Relaxed structures: amorphous SiO2/HfO2 with an oxide layer of 50% Eu and 50% Gd

Each slab has the added oxide between SiO2 below and HfO2 above. Learned potentials melted, quenched and relaxed it. DFT then relaxed only its middle, for up to 12 steps.

A slab (Eu4Gd4Hf24O108Si24), relaxed in r2SCAN:
164
Lattice="10.5 0 0 0 10.5 0 0 0 29" pbc="T T F"
O 8.869 8.301 5.176
O 10.175 5.834 5.297
O 0.759 0.532 5.434
O 6.502 7.397 5.423
O 6.655 10.052 5.426
O 0.396 3.266 5.479
O 6.299 2.237 5.563
O 8.28 4 5.578
O 0.887 8.255 5.738
Si 7.415 8.677 5.821
Si 10.03 7.358 5.864
Si 9.808 4.388 5.972
O 5.803 4.938 5.975
Si 6.811 3.659 6.169
Si 0.844 1.93 6.284
Si 6.358 0.833 6.407
Si 0.954 9.727 6.419
Si 6.037 6.415 6.619
O 2.39 1.992 6.847
O 4.859 0.7 7.123
O 2.43 9.941 7.087
O 7.738 0.859 7.306
O 4.779 7.23 7.261
O 9.678 7.114 7.427
O 10.159 9.803 7.441
O 10.222 1.77 7.484
O 7.6 8.695 7.463
Si 3.263 0.778 7.558
O 9.866 4.404 7.587
O 6.827 3.411 7.766
O 7.197 6.24 7.777
Si 9.21 0.554 7.953
Si 8.287 7.394 8.195
O 2.878 5.903 8.328
O 4.265 3.652 8.585
Si 3.914 7.117 8.604
Si 5.819 3.225 9.011
O 1.415 3.901 9.077
O 3.303 0.862 9.18
Si 10.292 4.224 9.151
Si 2.929 4.458 9.165
O 9.136 0.49 9.547
O 5.74 1.712 9.565
O 8.538 7.701 9.724
O 9.48 3.047 9.9
O 4.062 7.949 9.861
O 6.444 4.192 10.121
O 9.945 5.551 10.069
Si 4.424 1.126 10.383
Si 9.297 1.629 10.686
O 3.22 4.84 10.713
Si 9.009 6.645 10.872
O 3.937 2.44 11.248
O 4.708 10.374 11.323
O 7.581 6.114 11.419
O 7.927 1.528 11.548
Si 6.751 4.767 11.605
O 0.069 1.445 11.653
O 1.725 9.848 11.7
Si 3.936 3.922 11.874
Gd 3.28 8.49 11.929
O 9.75 7.441 12.063
O 5.273 4.759 12.258
O 7.701 3.877 12.546
Si 0.792 0.279 12.593
O 7.626 8.945 12.747
Si 7.404 2.314 12.884
O 2.801 6.562 13.141
Si 9.113 8.571 13.113
O 5.885 1.928 13.244
O 10.071 9.863 13.163
O 3.111 3.862 13.274
Gd 5.998 10.162 13.294
O 4.358 8.922 13.713
O 1.471 1.071 13.817
O 0.743 4.914 13.884
Si 2.326 5.196 13.857
O 8.372 1.895 14.113
Eu 0.264 2.767 14.6
O 9.173 7.944 14.632
O 6.185 6.751 14.83
Eu 4.074 7.331 15.254
O 2.696 5.477 15.445
Eu 4.183 2.08 15.454
Gd 0.513 6.815 15.473
O 6.049 0.353 15.632
O 2.073 8.341 15.572
O 9.106 5.548 15.696
O 5.993 3.248 15.779
Hf 7.754 6.956 15.803
Hf 7.501 1.95 15.979
O 2.06 3.025 15.976
O 9.428 2.56 16.316
O 4.327 8.423 17.284
O 7.572 8.48 17.267
O 4.046 0.581 17.396
Hf 2.478 4.398 17.407
O 0.09 8.08 17.432
Gd 2.19 9.512 17.351
O 4.146 3.167 17.548
O 0.777 5.545 17.473
O 0.327 0.292 17.62
O 7.694 0.547 17.597
Eu 9.242 4.413 17.624
O 4.147 5.717 17.577
O 7.267 5.836 17.56
O 7.398 3.146 17.738
Hf 5.765 9.806 17.67
Hf 5.761 4.312 17.986
Hf 9.256 9.545 18.024
O 2.001 2.886 18.787
O 2.284 8.066 19.034
Hf 3.935 1.749 19.091
Hf 0.586 6.865 19.114
Hf 4.051 7.06 19.093
Hf 0.538 1.576 19.166
Hf 7.604 1.815 19.238
Hf 7.48 7.068 19.203
O 5.834 8.217 19.226
O 9.428 2.765 19.255
O 5.73 0.372 19.428
O 5.71 2.898 19.468
O 9.3 5.681 19.548
O 9.165 8.189 19.465
O 9.21 0.296 19.648
O 2.326 0.445 19.597
O 2.314 5.611 19.562
O 5.783 5.628 19.614
O 0.52 1.498 21.228
O 4.023 1.494 21.227
O 7.528 1.497 21.231
O 0.523 6.749 21.24
O 4.026 6.744 21.236
O 7.531 6.746 21.235
O 0.527 4.222 21.436
O 4.023 4.217 21.425
O 7.528 4.22 21.43
O 0.527 9.469 21.428
O 4.028 9.467 21.422
O 7.532 9.469 21.425
Hf 2.278 0.084 21.707
Hf 5.779 0.084 21.711
Hf 9.279 0.088 21.714
Hf 2.276 5.335 21.723
Hf 5.776 5.335 21.717
Hf 9.277 5.338 21.724
Hf 0.525 2.746 22.818
Hf 4.024 2.746 22.813
Hf 7.526 2.749 22.817
Hf 0.528 8.002 22.823
Hf 4.029 8 22.817
Hf 7.53 8 22.818
O 2.273 1.453 23.178
O 5.775 1.453 23.184
O 9.275 1.456 23.188
O 5.772 3.895 23.24
O 9.275 3.897 23.25
O 2.278 6.707 23.194
O 5.781 6.704 23.188
O 9.277 6.708 23.198
O 2.281 9.149 23.241
O 5.779 9.147 23.239
O 9.279 9.152 23.245
O 2.277 3.895 23.25

A slab (Eu4Gd4Hf24O108Si24), relaxed in r2SCAN:
164
Lattice="10.5 0 0 0 10.5 0 0 0 29" pbc="T T F"
O 4.819 0.511 5.111
O 2.461 5.691 5.274
O 5.513 8.206 5.263
O 2.208 0.648 5.439
O 7.657 6.452 5.416
O 1.726 8.403 5.378
O 7.354 10.024 5.378
O 10.147 10.12 5.351
O 3.628 3.132 5.465
O 5.112 5.533 5.451
O 10.402 6.494 5.644
Si 5.764 9.775 5.706
Si 3.611 1.467 5.787
Si 3.704 4.766 5.877
Si 6.106 6.777 5.854
Si 1.471 6.856 5.912
Si 1.202 9.896 5.857
Si 8.765 9.824 6.195
Si 8.962 6.721 6.386
O 8.879 8.307 6.791
O 5.441 9.821 7.313
O 8.666 0.412 7.385
O 3.866 1.414 7.388
O 8.414 3.063 7.533
O 3.632 4.993 7.498
O 1.766 6.825 7.521
O 6.324 6.992 7.46
O 1.096 9.805 7.462
O 8.94 5.704 7.666
Si 5.03 0.634 8.204
Si 7.987 1.631 8.182
O 6.371 1.542 8.255
Si 3.048 6.274 8.342
Si 8.961 4.293 8.463
O 4.09 7.516 8.541
O 0.04 3.918 8.823
Si 5.7 7.35 8.929
Si 1.16 10.032 9.062
O 0.114 0.745 9.389
O 2.573 0.227 9.461
O 4.982 0.208 9.785
O 8.179 1.339 9.788
O 8.057 4.402 9.786
O 2.716 5.779 9.842
O 5.859 5.932 9.847
O 6.408 8.492 9.768
O 0.885 8.825 10.062
O 1.966 2.895 10.244
Si 0.494 3.517 10.304
Si 9.589 1.072 10.576
Si 3.614 0.213 10.696
Si 7.123 5.383 10.671
O 9.979 2.563 11.107
O 8.073 6.615 11.145
O 0.72 4.868 11.235
Si 2.276 5.486 11.323
Eu 6.948 10.106 11.252
O 3.834 1.661 11.441
Si 2.629 2.653 11.716
O 3.339 9.575 11.748
O 9.268 10.469 11.665
O 3.177 4.25 12.045
O 6.813 4.555 12.078
Gd 1.269 8.885 12.198
O 2.08 6.622 12.435
Si 8.322 7.409 12.527
O 6.211 1.072 12.713
O 9.892 7.655 12.654
O 1.625 2.183 12.832
O 7.254 8.512 12.954
O 9.207 3.923 13.38
Si 7.745 4.575 13.429
Gd 0.123 5.664 13.405
O 8.048 6.199 13.712
O 0.819 10.181 14.132
Eu 3.74 4.541 14.326
Hf 6.391 1.85 14.401
Gd 0.027 2.024 14.39
O 4.774 6.616 14.371
O 1.497 4.211 14.595
O 8.321 1.529 14.703
O 6.898 4.035 14.709
O 2.735 8.473 14.823
O 4.526 2.655 15.153
Eu 6.843 7.668 15.262
O 0.189 6.56 15.369
Si 3.737 7.324 15.418
Si 1.761 9.729 15.351
O 8.641 8.88 15.689
O 5.877 0.447 15.754
O 2.616 0.529 15.822
O 2.944 6.01 16.014
O 9.772 3.954 16.409
Hf 1.045 5.012 16.391
O 4.806 8.08 16.427
Gd 8.223 0.36 16.549
Hf 4.245 1.27 16.63
O 8.253 6.42 16.608
O 0.987 9.081 16.648
O 10.277 1.322 16.673
Hf 9.821 7.72 16.817
Hf 7.768 4.426 16.88
O 6.848 2.578 17.25
O 6.071 5.445 17.511
O 1.59 3.415 17.622
O 6.761 9.512 17.839
O 0.678 6.348 17.88
Hf 10.248 2.564 18.159
O 3.601 10.181 18.151
O 4.109 2.3 18.301
Hf 4.918 8.806 18.314
O 9.439 8.987 18.483
O 8.625 3.769 18.657
O 3.718 7.25 18.828
Eu 1.373 9.784 18.775
O 8.675 1.099 18.899
Hf 5.307 5.861 19.225
Hf 7.07 2.522 19.262
O 1.07 1.444 19.444
Hf 2.622 3.01 19.372
O 3.576 4.801 19.375
Hf 1.982 6.213 19.414
Hf 7.861 9.768 19.455
O 6.125 7.861 19.783
O 6.34 0.75 19.893
O 6.177 4.224 19.926
O 1.075 4.394 19.899
O 1.151 7.931 19.935
O 2.3 2.646 21.485
O 7.552 2.647 21.503
O 2.295 6.145 21.484
O 7.547 6.15 21.502
O 2.301 9.659 21.486
O 7.556 9.656 21.503
O 5.026 2.649 21.695
O 10.27 2.646 21.689
O 10.267 6.145 21.686
O 5.022 6.15 21.689
O 10.273 9.648 21.691
O 5.027 9.651 21.694
Hf 0.887 0.898 21.971
Hf 6.142 0.9 21.988
Hf 0.883 4.396 21.969
Hf 6.138 4.399 21.985
Hf 0.882 7.897 21.967
Hf 6.137 7.899 21.986
Hf 3.547 2.648 23.076
Hf 8.804 2.644 23.086
Hf 3.546 6.148 23.073
Hf 8.801 6.144 23.085
Hf 8.806 9.646 23.086
Hf 3.55 9.651 23.074
O 2.256 0.903 23.447
O 2.252 4.4 23.442
O 2.253 7.9 23.436
O 4.696 0.898 23.508
O 7.51 0.899 23.465
O 9.953 0.895 23.506
O 4.692 4.401 23.503
O 7.506 4.398 23.459
O 9.949 4.395 23.503
O 4.692 7.899 23.505
O 7.507 7.899 23.459
O 9.949 7.893 23.501

A slab (Eu4Gd4Hf24O108Si24), relaxed in r2SCAN:
164
Lattice="10.5 0 0 0 10.5 0 0 0 29" pbc="T T F"
O 3.032 5.545 5.103
O 1.016 7.548 5.137
O 3.666 2.724 5.179
O 10.329 9.98 5.328
O 8.821 7.913 5.404
O 6.169 8.656 5.528
O 4.324 0.111 5.564
O 1.853 0.997 5.71
O 9.912 2.078 5.824
O 6.963 6.157 5.768
Si 2.386 6.914 5.785
O 3.54 8.05 5.765
Si 10.304 8.427 5.806
Si 3.625 4.202 5.869
Si 3.38 1.358 6.031
Si 0.332 0.782 6.146
Si 7.364 7.682 6.071
Si 4.714 9.126 6.109
O 5.187 4.408 6.236
O 7.902 3.769 6.256
O 10.488 4.592 6.548
Si 6.7 4.818 6.613
Si 9.413 3.357 6.691
O 2.556 3.998 7.092
O 1.871 6.428 7.268
O 10.494 8.426 7.436
Si 1.29 4.928 7.504
O 3.558 1.579 7.638
O 0.295 0.471 7.75
O 7.48 7.823 7.671
O 4.841 9.188 7.71
O 6.757 5.049 8.225
O 9.469 2.91 8.252
Si 10.331 9.633 8.525
O 4.723 3.605 8.852
O 0.859 4.62 9.009
Si 4.056 2.094 9.073
O 8.825 9.571 9.096
Si 7.729 8.381 9.155
Si 5.022 9.671 9.25
Si 5.544 4.923 9.352
O 5.004 0.792 9.476
Si 10.183 3.609 9.525
O 4.478 6.152 9.602
O 6.458 9.137 9.796
O 0.794 9.318 9.779
O 8.101 7.08 10.044
O 2.889 2.265 10.134
O 3.967 8.765 10.07
O 9.14 4.606 10.245
O 0.314 2.527 10.517
Si 3.742 7.245 10.601
O 6.516 4.944 10.675
Si 8.001 5.626 10.734
O 2.111 7.171 10.704
Si 1.193 8.488 11.128
Si 1.792 2.679 11.278
O 1.939 4.167 11.803
O 10.484 7.957 12.045
O 4.28 7.073 12.112
O 1.98 9.519 12.094
O 4.335 0.379 12.284
O 8.442 5.807 12.294
O 1.856 1.533 12.416
Eu 0.4 5.47 12.652
Si 2.827 0.258 12.8
Gd 6.369 0.273 13.044
O 8.475 1.293 13.045
O 7.835 9.118 13.373
O 9.91 3.618 13.495
O 7.288 3.733 13.521
O 6.3 6.314 13.523
Eu 9.941 9.84 13.534
Si 7.574 5.319 13.603
Si 4.854 7.074 13.617
Si 8.625 2.725 13.819
O 5.318 8.556 14.147
O 2.7 10.485 14.376
O 0.995 6.055 14.568
O 3.999 6.297 14.736
O 8.29 5.88 14.936
O 5.828 0.963 14.983
Hf 7.467 8.03 15.001
O 9.443 8.444 15.328
O 8.483 2.423 15.42
O 0.121 0.338 15.509
Eu 4.313 9.977 15.706
O 6.985 9.413 16.305
Hf 0.702 6.204 16.421
O 6.273 6.875 16.398
Gd 10.352 2.31 16.713
Hf 4.329 6.203 16.706
Gd 7.072 1.174 16.808
O 1.22 8.092 16.908
Hf 10.237 9.485 16.868
Eu 7.652 5.158 17.087
O 3.899 8.206 17.093
O 0.522 4.362 17.175
O 2.51 5.844 17.47
O 9.439 6.426 17.454
O 5.345 4.644 17.617
O 9.141 0.548 17.686
O 5.181 0.121 17.819
O 8.44 3.184 17.828
Gd 6.235 8.269 18.228
O 8.654 8.691 18.272
O 1.387 10.004 18.369
O 1.359 2.497 18.59
Hf 2.467 8.066 18.586
Hf 1.424 4.511 19.049
O 4.519 6.815 18.97
O 7.403 6.393 19.089
O 0.915 6.655 19.253
Hf 9.327 7.099 19.334
O 7.107 1.301 19.426
Hf 5.117 5.057 19.615
Hf 8.618 10.294 19.633
Hf 8.5 2.89 19.734
Hf 5.01 0.429 19.752
Hf 1.538 0.913 19.758
O 3.433 1.49 19.944
O 9.924 1.347 20.027
O 3.295 4.312 19.965
O 3.461 9.275 19.978
O 10.166 4.112 20.066
O 6.735 9.371 20.13
O 6.769 3.899 20.17
O 10.061 8.928 20.229
O 1.523 0.037 21.779
O 5.03 0.039 21.773
O 8.533 0.034 21.782
O 1.52 5.285 21.779
O 5.029 5.284 21.775
O 8.525 5.284 21.779
O 1.524 2.76 21.967
O 5.027 2.763 21.968
O 8.524 2.756 21.968
O 1.528 8.013 21.97
O 5.032 8.014 21.959
O 8.534 8.009 21.97
Hf 3.274 3.881 22.261
Hf 6.778 3.881 22.262
Hf 10.273 3.879 22.261
Hf 3.281 9.132 22.257
Hf 6.784 9.132 22.257
Hf 10.281 9.133 22.268
Hf 1.526 1.296 23.36
Hf 5.028 1.297 23.357
Hf 8.526 1.296 23.363
Hf 1.525 6.546 23.359
Hf 5.028 6.549 23.352
Hf 8.527 6.544 23.36
O 3.282 0.008 23.724
O 6.778 0.009 23.726
O 10.281 0.007 23.739
O 3.275 5.26 23.725
O 6.778 5.259 23.731
O 10.275 5.255 23.731
O 3.275 2.449 23.788
O 6.776 2.45 23.792
O 10.274 2.448 23.788
O 3.281 7.699 23.782
O 6.776 7.7 23.782
O 10.278 7.697 23.795

A slab (Eu4Gd4Hf24O108Si24), relaxed in r2SCAN:
164
Lattice="10.5 0 0 0 10.5 0 0 0 29" pbc="T T F"
O 9.397 2.346 5.056
O 0.727 4.237 5.09
O 8.346 4.826 5.063
O 1.41 1.772 5.526
Si 9.644 3.925 5.458
O 10.32 10.194 5.547
O 3.377 3.662 5.734
O 6.551 6.678 5.67
Si 10.37 1.303 5.842
Si 1.814 3.294 5.936
O 2.364 9.515 6.051
Si 7.235 5.285 6.18
O 6.019 4.172 6.325
O 4.699 8.564 6.275
Si 0.819 9.331 6.502
O 4.219 6.012 6.595
Si 4.443 4.417 6.717
Si 5.361 7.169 6.662
O 0.429 7.787 6.83
O 9.6 4.135 7.045
Si 3.451 9.07 7.179
O 9.992 1.498 7.424
O 1.483 3.366 7.534
O 7.773 5.666 7.689
O 2.749 7.837 8.017
O 0.869 9.965 8.002
O 4.112 3.984 8.242
Si 0.24 4.218 8.164
Si 1.226 7.245 8.179
O 5.928 7.349 8.19
O 4.053 10.207 8.182
O 0.948 5.666 8.275
Si 10.428 0.563 8.677
Si 6.94 6.308 8.921
O 6.447 10.438 8.886
O 9.037 10.401 9.215
Si 4.973 10.173 9.488
O 10.306 3.733 9.619
Si 4.637 4.62 9.639
O 6.258 4.955 9.61
O 0.838 7.761 9.712
Si 7.657 0.526 9.815
O 7.764 2.117 9.911
O 3.973 6.069 9.883
O 0.676 0.973 10.11
O 7.594 7.076 10.18
O 4.668 8.756 10.217
O 4.532 0.912 10.447
O 4.488 3.54 10.813
O 1.372 5.512 10.812
Si 4.21 7.358 10.874
Si 0.621 4.134 10.98
Si 1.261 7.08 11.151
O 7.143 10.454 11.239
O 1.925 3.218 11.279
Si 4.715 2.086 11.508
Gd 7.741 3.541 11.514
O 2.792 7.496 11.642
Si 0.629 0.438 11.667
O 5.448 6.913 11.831
Si 7.079 7.03 11.766
O 9.997 3.983 12.104
O 1.619 9.794 12.188
O 9.655 0.155 12.252
O 0.187 7.1 12.341
O 6.046 2.298 12.368
O 7.698 5.688 12.385
O 7.523 8.38 12.563
O 3.578 1.824 12.7
Si 6.804 9.893 12.706
Si 2.184 2.659 12.756
O 0.971 1.608 12.871
O 5.233 9.811 13.005
Eu 10.036 8.793 13.532
O 8.107 3.229 13.755
O 7.545 0.267 13.864
Gd 9.357 5.276 13.902
Gd 3.252 9.98 13.914
O 2.203 3.649 14.001
Eu 9.534 1.54 14.233
Eu 6.366 2.082 14.618
O 8.849 7.308 14.579
O 1.538 8.564 14.88
O 10.38 3.521 15.281
Si 1.421 4.036 15.412
O 1.394 5.654 15.367
O 4.736 0.753 15.517
O 9.819 10.129 15.47
O 2.039 0.749 15.566
O 4.087 8.488 15.626
O 5.086 3.589 15.973
O 8.305 5.244 15.962
Hf 2.598 7.149 16.026
O 8.303 1.757 16.268
Hf 8.044 7.254 16.342
O 7.01 9.034 16.365
Hf 0.984 9.852 16.472
O 2.221 3.385 16.631
Hf 3.683 2.082 16.718
Hf 8.712 3.6 16.945
Hf 5.14 9.659 16.906
O 9.464 8.114 17.303
O 3.705 6.064 17.462
O 1.716 8.033 17.463
Hf 8.354 10.242 17.541
Hf 5.305 4.694 17.635
O 3.446 0.32 17.694
O 6.418 0.648 17.742
O 6.591 6.426 17.652
O 10.355 0.076 18.032
O 7.071 3.66 18.203
O 10.13 3.696 18.165
O 4.591 2.945 18.4
O 4.648 8.698 18.676
O 7.765 9.021 19.031
Hf 6.477 1.945 19.265
Gd 10.481 1.973 19.343
Hf 3.288 7.102 19.337
Eu 0.038 7.736 19.34
O 8.358 1.232 19.515
Hf 6.892 7.331 19.5
Hf 3.318 10.299 19.599
O 2.13 8.756 19.767
O 1.628 6.191 19.892
O 5.086 6.193 19.905
O 8.57 6.442 19.923
O 5.09 0.738 20.044
O 1.779 0.946 19.991
O 3.355 2.229 21.589
O 6.856 2.231 21.59
O 10.35 2.233 21.591
O 3.355 7.481 21.601
O 6.856 7.483 21.602
O 10.348 7.484 21.604
O 3.358 4.956 21.793
O 6.859 4.956 21.794
O 10.358 4.958 21.797
O 3.357 10.202 21.787
O 6.858 10.203 21.79
O 10.356 10.205 21.79
Hf 1.607 0.818 22.072
Hf 5.109 0.817 22.072
Hf 8.606 0.821 22.075
Hf 1.607 6.07 22.086
Hf 5.109 6.069 22.086
Hf 8.607 6.074 22.09
Hf 3.358 3.48 23.175
Hf 6.858 3.48 23.178
Hf 10.357 3.482 23.178
Hf 3.357 8.736 23.181
Hf 6.857 8.735 23.184
Hf 10.356 8.737 23.185
O 1.606 2.188 23.543
O 5.107 2.187 23.544
O 8.605 2.188 23.55
O 1.611 4.628 23.609
O 5.107 4.627 23.608
O 8.609 4.629 23.61
O 1.604 7.441 23.556
O 5.106 7.44 23.558
O 8.604 7.441 23.564
O 1.608 9.883 23.603
O 5.106 9.883 23.604
O 8.607 9.884 23.606

A slab (Eu4Gd4Hf24O108Si24), relaxed in r2SCAN:
164
Lattice="10.5 0 0 0 10.5 0 0 0 29" pbc="T T F"
O 9.19 0.723 5.039
O 6.332 1.3 5.019
O 3.861 0.31 5.182
O 1.359 10.039 5.265
O 3.289 8.157 5.446
O 3.444 5.372 5.598
Si 7.74 1.018 5.793
Si 2.856 9.693 5.828
Si 10.483 0.13 5.91
Si 4.929 1.329 5.872
O 4.402 2.863 5.952
Si 3.821 6.833 6.225
O 5.456 6.79 6.242
Si 3.469 4.04 6.548
O 7.414 4.981 6.512
O 1.947 3.514 6.598
O 8.003 7.577 6.608
O 7.447 10.14 6.575
O 9.841 3.925 6.746
O 0.426 1.409 6.781
O 7.867 2.301 6.78
O 9.927 9.384 6.784
Si 6.879 6.454 6.936
Si 0.567 2.962 7.172
Si 8.284 3.799 7.207
Si 8.409 9.022 7.213
O 5.157 0.792 7.406
O 3.045 9.826 7.458
O 3.082 6.84 7.703
O 3.98 4.497 8.053
O 5.314 8.679 8.226
Si 4.472 10.071 8.232
O 6.716 6.516 8.556
O 0.556 2.949 8.79
O 8.104 3.951 8.799
O 8.279 9.181 8.805
Si 3.666 5.815 8.996
Si 5.873 7.637 9.352
O 3.868 0.029 9.702
O 4.539 6.93 9.828
Si 8.518 3.851 10.349
O 9.323 5.29 10.275
Si 0.663 2.773 10.375
O 3.388 5.014 10.419
Si 7.989 9.309 10.362
O 1.43 9.498 10.459
O 6.711 8.309 10.568
O 1.708 1.585 10.712
O 9.574 2.619 10.735
Si 2.603 0.164 10.778
O 7.616 0.357 10.77
O 0.741 6.923 10.759
O 1.013 4.178 11.239
Si 0.441 8.459 11.17
O 9.331 8.841 11.155
Si 0.023 5.543 11.277
O 7.458 3.884 11.524
Si 4.038 5.131 11.97
O 3.188 10.486 12.241
Si 7.17 0.655 12.315
O 5.485 5.759 12.335
O 5.73 1.406 12.41
O 4.136 3.549 12.494
O 9.936 5.558 12.787
O 0.562 8.522 12.793
O 2.892 5.767 12.903
O 6.965 9.703 13.029
Gd 7.357 5.18 13.249
O 8.291 1.328 13.282
Si 5.019 2.557 13.386
Gd 1.291 4.818 13.839
Eu 4.734 10.009 13.79
O 3.171 8.365 13.868
Si 1.58 8.327 14.057
O 6.306 3.208 14.208
Eu 9.081 9.604 14.189
O 4.093 1.658 14.367
O 8.227 7.299 14.597
O 1.274 6.883 14.849
O 0.944 9.484 15.021
Hf 7.871 2.099 15.155
O 9.646 1.11 15.416
O 1.97 3.442 15.369
O 5.849 8.397 15.368
Gd 2.154 1.186 15.499
O 8.813 3.876 15.498
O 6.28 5.788 15.605
Si 7.008 7.256 15.636
O 6.845 0.447 15.776
Gd 3.775 7.488 15.847
O 3.637 9.953 16.082
O 9.159 9.206 16.331
Eu 0.116 7.607 16.733
O 7.275 7.647 17.232
Hf 6.266 9.615 17.246
Hf 9.544 0.394 17.297
O 4.089 5.797 17.271
O 2.152 7.888 17.312
Hf 9.412 3.915 17.43
Eu 2.497 4.024 17.434
O 2.843 1.569 17.546
O 8.113 2.217 17.479
Hf 5.882 4.837 17.451
O 0.375 5.374 17.516
O 0.406 2.513 17.564
O 4.727 3.296 17.608
O 4.61 8.421 17.809
O 0.899 10.3 17.827
O 7.88 5.149 17.959
Hf 2.886 9.678 18.032
O 7.905 10.131 18.303
O 5.601 0.531 18.559
Hf 4.307 1.944 19.12
Hf 1.161 1.522 19.198
O 5.807 5.832 19.191
Hf 4.033 6.949 19.164
Hf 7.575 6.931 19.162
O 9.658 7.236 19.158
Hf 7.551 1.384 19.268
O 2.439 5.705 19.331
O 9.618 1.1 19.366
O 2.543 3.086 19.632
O 9.862 4.066 19.631
Hf 0.499 5.747 19.594
O 2.837 0.462 19.666
O 6.175 2.86 19.683
O 2.802 8.431 19.724
O 6.315 8.354 19.696
O 0.91 1.929 21.272
O 4.406 1.93 21.273
O 7.909 1.929 21.273
O 0.91 7.18 21.276
O 4.407 7.179 21.277
O 7.905 7.181 21.277
O 0.907 4.451 21.465
O 4.408 4.451 21.469
O 7.908 4.451 21.467
O 0.907 9.7 21.467
O 4.41 9.703 21.466
O 7.907 9.701 21.47
Hf 2.657 3.333 21.757
Hf 6.157 3.334 21.758
Hf 9.657 3.333 21.757
Hf 2.658 8.584 21.76
Hf 6.156 8.582 21.763
Hf 9.657 8.583 21.761
Hf 0.908 0.668 22.853
Hf 4.409 0.668 22.855
Hf 7.908 0.666 22.856
Hf 0.908 5.917 22.855
Hf 4.407 5.917 22.858
Hf 7.908 5.917 22.856
O 2.656 1.957 23.23
O 6.158 1.951 23.225
O 9.657 1.953 23.226
O 2.657 7.207 23.233
O 6.154 7.202 23.232
O 9.658 7.204 23.23
O 2.655 4.766 23.284
O 6.158 4.762 23.287
O 9.658 4.764 23.285
O 2.659 10.017 23.283
O 6.157 10.011 23.291
O 9.658 10.013 23.288

A slab (Eu4Gd4Hf24O108Si24), relaxed in r2SCAN:
164
Lattice="10.5 0 0 0 10.5 0 0 0 29" pbc="T T F"
O 3.067 4.83 5.227
O 5.625 4.54 5.347
O 4.667 7.1 5.295
O 2.52 8.545 5.422
O 5.421 1.825 5.608
O 1.335 2.779 5.637
Si 4.436 5.567 5.741
O 4.965 9.688 5.74
O 0.708 10.421 5.68
O 0.04 7.7 5.757
O 9.241 5.176 5.868
Si 4.02 8.399 6.032
O 3.071 0.876 6.128
O 7.597 3.036 6.106
Si 1.106 8.886 6.14
Si 1.522 1.25 6.242
Si 5.995 3.208 6.212
Si 2.011 4.146 6.269
Si 4.64 0.647 6.374
Si 10.241 6.297 6.535
O 1.077 5.396 6.723
Si 8.636 4.002 6.837
O 4.352 5.691 7.362
O 9.753 3.099 7.578
O 2.792 3.655 7.622
O 5.402 3.393 7.736
O 3.855 8.33 7.661
O 1.115 1.322 7.787
O 1.316 8.785 7.766
O 5.012 0.699 7.958
O 7.817 4.798 7.993
O 9.558 6.74 7.954
Si 4.153 4.334 8.221
Si 10.461 2.067 8.596
Si 2.661 8.774 8.684
O 9.38 0.966 8.947
Si 8.626 5.834 8.923
O 6.037 8.977 9.129
Si 5.64 0.085 9.306
O 2.596 10.288 9.296
O 7.034 0.878 9.49
O 7.498 6.761 9.64
O 3.995 4.458 9.799
O 8.552 9.162 9.851
Si 8.428 0.313 10.039
O 0.809 2.107 10.046
O 9.665 5.271 10.033
O 2.712 7.799 9.97
Si 7.156 8.274 10.062
Si 1.645 0.563 10.37
O 4.928 0.219 10.717
O 0.495 10.18 11.032
Si 3.887 4.557 11.428
O 2.645 1.004 11.52
Si 2.631 7.446 11.544
O 8.587 0.584 11.63
O 8.484 3.795 11.733
Si 9.495 5.075 11.655
O 6.928 8.485 11.653
O 3.144 5.948 11.778
O 2.912 3.459 12.124
O 5.337 4.455 12.059
Eu 9.639 8.698 12.055
O 1.147 7.554 12.151
Eu 10.132 2.238 12.343
O 9.068 6.431 12.41
O 0.264 4.518 12.523
O 3.701 8.353 12.48
Gd 5.685 10.073 12.551
Si 2.848 1.981 12.766
Gd 6.907 3.878 13.29
O 4.23 1.575 13.485
O 1.513 1.737 13.698
O 8.611 2.351 13.985
Gd 0.519 6.353 14.022
Si 3.755 8.26 14.145
O 9.82 8.283 14.244
O 6.769 0.394 14.517
O 4.48 9.652 14.509
O 4.826 7.125 14.628
O 2.293 8.009 14.732
Si 8.115 1.183 14.981
O 6.676 5.307 15.005
O 6.047 2.728 15.086
O 9.345 0.118 15.156
Hf 4.765 1.004 15.38
Si 6.134 6.759 15.52
O 7.232 7.89 15.667
Gd 1.067 0.791 15.779
O 1.678 5.492 15.834
Hf 9.057 8.678 16.026
O 0.696 2.926 16.199
O 3.91 3.518 16.306
O 3.1 0.548 16.445
O 8.14 1.896 16.5
Hf 5.754 4.021 16.479
O 10.033 6.921 16.452
Eu 1.878 7.478 16.899
O 5.535 6.179 16.991
Hf 2.228 4.12 17.146
O 0.394 9.436 17.075
O 5.554 0.757 17.191
Hf 9.608 3.015 17.392
O 8.429 4.678 17.566
O 7.91 9.9 17.667
O 3.561 8.329 17.995
O 6.223 3.149 18.196
Hf 7.151 1.188 18.266
O 0.202 1.373 18.258
O 2.929 5.706 18.254
Hf 9.802 6.211 18.357
O 0.466 4.144 18.52
O 8.317 7.407 18.582
Eu 4.068 10.346 18.64
Hf 4.628 6.71 18.724
O 2.683 2.755 18.79
O 0.62 7.633 18.959
O 8.53 2.504 19.143
Hf 0.407 9.645 19.116
Hf 7.469 4.249 19.415
O 5.653 8.252 19.381
Hf 7.464 8.922 19.417
Hf 1.09 2.437 19.671
O 2.007 0.218 19.812
O 6.128 0.274 19.756
O 5.828 5.407 19.815
O 9.197 10.175 19.913
O 9.107 5.276 19.989
O 0.514 3.947 21.497
O 4.011 3.945 21.499
O 7.511 3.946 21.497
O 0.513 9.197 21.495
O 4.011 9.195 21.497
O 7.513 9.196 21.494
O 0.514 1.224 21.69
O 4.013 1.223 21.691
O 7.512 1.222 21.69
O 0.513 6.473 21.691
O 4.013 6.471 21.694
O 7.514 6.472 21.69
Hf 2.262 0.11 21.98
Hf 5.762 0.11 21.979
Hf 9.263 0.11 21.979
Hf 2.262 5.359 21.983
Hf 5.762 5.359 21.982
Hf 9.263 5.359 21.981
Hf 0.514 2.695 23.08
Hf 4.013 2.694 23.081
Hf 7.513 2.695 23.08
Hf 0.513 7.946 23.08
Hf 4.014 7.945 23.081
Hf 7.513 7.945 23.078
O 2.264 1.548 23.505
O 5.763 1.549 23.505
O 9.262 1.548 23.504
O 2.26 3.99 23.457
O 5.762 3.991 23.456
O 9.262 3.988 23.453
O 2.263 6.798 23.506
O 5.764 6.8 23.504
O 9.263 6.798 23.505
O 2.261 9.24 23.454
O 5.763 9.241 23.453
O 9.261 9.239 23.451
